Relaxed crystal structures

BSe (R-3m), relaxed in rev-vdW-DF2:
{"group": "R-3m", "cell": {"a": 3.267, "c": 21.127}, "sites": [["B", "6c", 0, 0, 0.0397], ["Se", "6c", 0, 0, 0.2494]]}

InSe (R3m), relaxed in rev-vdW-DF2:
{"group": "R3m", "cell": {"a": 4.056, "c": 25.123}, "sites": [["In", "3a", 0, 0, 0], ["In", "3a", 0, 0, 0.1116], ["Se", "3a", 0, 0, 0.2822], ["Se", "3a", 0, 0, 0.4962]]}

GaTe (P63/mmc), relaxed in rev-vdW-DF2:
{"group": "P6_3/mmc", "cell": {"a": 4.108, "c": 16.928}, "sites": [["Ga", "4f", "1/3", "2/3", 0.1775], ["Te", "4f", "1/3", "2/3", 0.6016]]}

AlSe (R3m), relaxed in rev-vdW-DF2:
{"group": "R3m", "cell": {"a": 3.762, "c": 24.546}, "sites": [["Al", "3a", 0, 0, 0], ["Al", "3a", 0, 0, 0.1051], ["Se", "3a", 0, 0, 0.2857], ["Se", "3a", 0, 0, 0.4861]]}

AlS (R3m), relaxed in rev-vdW-DF2:
{"group": "R3m", "cell": {"a": 3.572, "c": 23.681}, "sites": [["Al", "3a", 0, 0, 0], ["Al", "3a", 0, 0, 0.1094], ["S", "3a", 0, 0, 0.2883], ["S", "3a", 0, 0, 0.4878]]}

BTe (R-3m), relaxed in rev-vdW-DF2:
{"group": "R-3m", "cell": {"a": 3.584, "c": 22.33}, "sites": [["B", "6c", 0, 0, 0.0374], ["Te", "6c", 0, 0, 0.2494]]}
